Relaxed structures: P-3m1 PtSe2(0001) on Fdd2 Ag2O3(010)

5 cells of PtSe2(0001) on 3 of Ag2O3(010), with [11-20] along [001]; the film is strained by −2.7% and −2.9% in the plane and +4.6% along its normal. The learned potential PET-MAD placed the film on the substrate, for up to three pairs of terminations. DFT then relaxed up to 6 Å on each side of the interface, with the rest of the substrate held and the rest of the film rigid, and the same atoms of each slab alone.

The interface (42 Ag, 63 O, 15 Pt and 30 Se atoms), relaxed in r2SCAN+rVV10:
150
Lattice="3.6209 0 0 -1.8104 15.7165 0 0 0 50.4" pbc="T T F"
O 2.613 2.629 6.625
O 0.802 7.867 6.625
O -1.008 13.106 6.625
Ag 1.229 3.938 7.096
Ag -0.582 9.177 7.096
Ag 1.229 14.415 7.096
O 1.602 0.024 7.371
O -0.208 5.263 7.371
O 1.602 10.502 7.371
Ag 2.797 1.435 8.187
Ag 0.986 6.674 8.187
Ag -0.824 11.913 8.187
O 0.573 2.783 8.772
O 2.383 8.021 8.772
O 0.573 13.26 8.772
O 3.2 0.175 9.781
O 1.389 5.414 9.781
O -0.421 10.653 9.781
Ag 0 3.993 10.267
Ag 1.81 9.232 10.267
Ag 0 14.471 10.267
O 2.358 2.618 10.892
O 0.547 7.856 10.892
O -1.263 13.095 10.892
Ag -0.022 1.219 11.477
Ag 1.789 6.458 11.477
Ag -0.022 11.697 11.477
O -0.414 5.058 11.935
O 1.397 10.297 11.935
O -0.414 15.536 11.935
O 0.492 2.439 13.034
O 2.302 7.678 13.034
O 0.492 12.917 13.034
Ag 2.72 3.855 13.495
Ag 0.909 9.094 13.495
Ag -0.901 14.333 13.495
O 3.278 0 14.097
O 1.468 5.239 14.097
O -0.343 10.478 14.097
Ag 0.909 1.383 14.699
Ag 2.72 6.622 14.699
Ag 0.909 11.861 14.699
O 2.302 2.8 15.16
O 0.492 8.039 15.16
O -1.319 13.277 15.16
O 1.397 0.18 16.259
O -0.414 5.419 16.259
O 1.397 10.658 16.259
Ag 1.815 4.003 16.72
Ag 0.004 9.242 16.72
Ag 1.815 14.48 16.72
O 0.562 2.619 17.322
O 2.373 7.858 17.322
O 0.562 13.097 17.322
Ag 1.815 1.236 17.924
Ag 0.004 6.475 17.924
Ag 1.815 11.714 17.924
O 1.397 5.058 18.385
O -0.414 10.297 18.385
O 1.397 15.536 18.385
O 2.302 2.439 19.484
O 0.492 7.678 19.484
O -1.319 12.917 19.484
Ag 0.909 3.855 19.945
Ag -0.901 9.094 19.945
Ag 0.909 14.333 19.945
O 1.468 0 20.547
O -0.343 5.239 20.547
O 1.468 10.478 20.547
Ag 2.72 1.383 21.149
Ag 0.909 6.622 21.149
Ag -0.901 11.861 21.149
O 0.492 2.8 21.61
O 2.302 8.039 21.61
O 0.492 13.277 21.61
O 3.207 0.18 22.709
O 1.397 5.419 22.709
O -0.414 10.658 22.709
Ag -0.01 4.03 23.179
Ag 1.795 9.253 23.184
Ag 0.028 14.459 23.192
O 2.381 2.612 23.836
O 0.524 7.887 23.755
O -1.218 13.07 23.795
Ag 1.824 6.541 24.324
Ag 0.037 1.202 24.373
Ag 0.007 11.659 24.388
O -0.478 5.103 24.902
O 1.362 10.228 24.93
O -0.389 15.493 24.888
Ag 1.651 3.811 25.816
O 0.485 12.807 25.931
O 2.232 7.515 26.011
O 0.328 2.197 26.103
Ag -0.845 14.264 26.484
Ag 0.986 9.011 26.56
Ag 2.1 1.202 27.019
Ag 0.014 6.075 27.005
O -0.237 10.341 27.418
O 0.249 0.087 27.508
Ag 1.036 11.843 27.667
O -1.227 13.217 28.095
O 1.607 5.05 28.29
O 0.874 7.884 28.348
O 3.303 2.569 28.611
Se -0.131 8.486 29.674
Se 1.581 5.279 29.965
Se -0.299 14.74 29.983
Se 1.42 11.584 30.125
Se 3.346 2.214 30.225
Pt -0.231 6.437 31.123
Pt 3.316 0.043 31.373
Pt 1.542 3.279 31.421
Pt 1.364 9.545 31.388
Pt -0.38 12.669 31.411
Se 1.569 7.43 32.55
Se -0.28 4.443 32.732
Se 1.438 13.716 32.748
Se 1.534 1.129 32.786
Se -0.5 10.562 32.808
Se 3.327 2.21 35.581
Se 1.516 5.353 35.581
Se -0.294 8.496 35.581
Se 1.516 11.639 35.581
Se -0.294 14.783 35.581
Pt 3.326 0.115 36.95
Pt 1.516 3.258 36.95
Pt -0.295 6.402 36.95
Pt 1.516 9.545 36.95
Pt -0.295 12.688 36.95
Se 1.517 1.164 38.318
Se -0.294 4.307 38.318
Se 1.517 7.451 38.318
Se -0.294 10.594 38.318
Se 1.517 13.737 38.318
Se 3.33 2.221 41.114
Se 1.52 5.364 41.114
Se -0.291 8.508 41.114
Se 1.52 11.651 41.114
Se -0.291 14.794 41.114
Pt 3.33 0.127 42.464
Pt 1.52 3.27 42.464
Pt -0.29 6.413 42.464
Pt 1.52 9.557 42.464
Pt -0.29 12.7 42.464
Se 1.521 1.176 43.836
Se -0.29 4.319 43.836
Se 1.521 7.462 43.836
Se -0.29 10.606 43.836
Se 1.521 13.749 43.836

The strained slab of P-3m1 PtSe2(0001) alone (15 Pt and 30 Se atoms), relaxed in r2SCAN+rVV10:
45
Lattice="3.6209 0 0 -1.8104 15.7165 0 0 0 26.88" pbc="T T F"
Se 3.288 2.166 6.521
Se 1.477 5.309 6.521
Se -0.333 8.452 6.521
Se 1.477 11.596 6.521
Se -0.333 14.739 6.521
Pt 3.288 0.072 7.885
Pt 1.478 3.216 7.885
Pt -0.333 6.359 7.885
Pt 1.477 9.502 7.885
Pt -0.333 12.645 7.885
Se 1.478 1.122 9.232
Se -0.333 4.266 9.232
Se 1.478 7.409 9.232
Se -0.333 10.552 9.232
Se 1.478 13.695 9.232
Se 3.287 2.193 12.073
Se 1.476 5.336 12.073
Se -0.334 8.479 12.073
Se 1.476 11.623 12.073
Se -0.334 14.766 12.073
Pt 3.286 0.098 13.442
Pt 1.476 3.241 13.442
Pt -0.335 6.385 13.442
Pt 1.475 9.528 13.442
Pt -0.335 12.671 13.442
Se 1.477 1.147 14.81
Se -0.334 4.29 14.81
Se 1.477 7.434 14.81
Se -0.334 10.577 14.81
Se 1.477 13.72 14.81
Se 3.29 2.204 17.606
Se 1.48 5.348 17.606
Se -0.331 8.491 17.606
Se 1.48 11.634 17.606
Se -0.331 14.777 17.606
Pt 3.291 0.11 18.956
Pt 1.48 3.253 18.956
Pt -0.33 6.396 18.956
Pt 1.48 9.54 18.956
Pt -0.33 12.683 18.956
Se 1.481 1.159 20.328
Se -0.33 4.302 20.328
Se 1.481 7.445 20.328
Se -0.33 10.589 20.328
Se 1.481 13.732 20.328
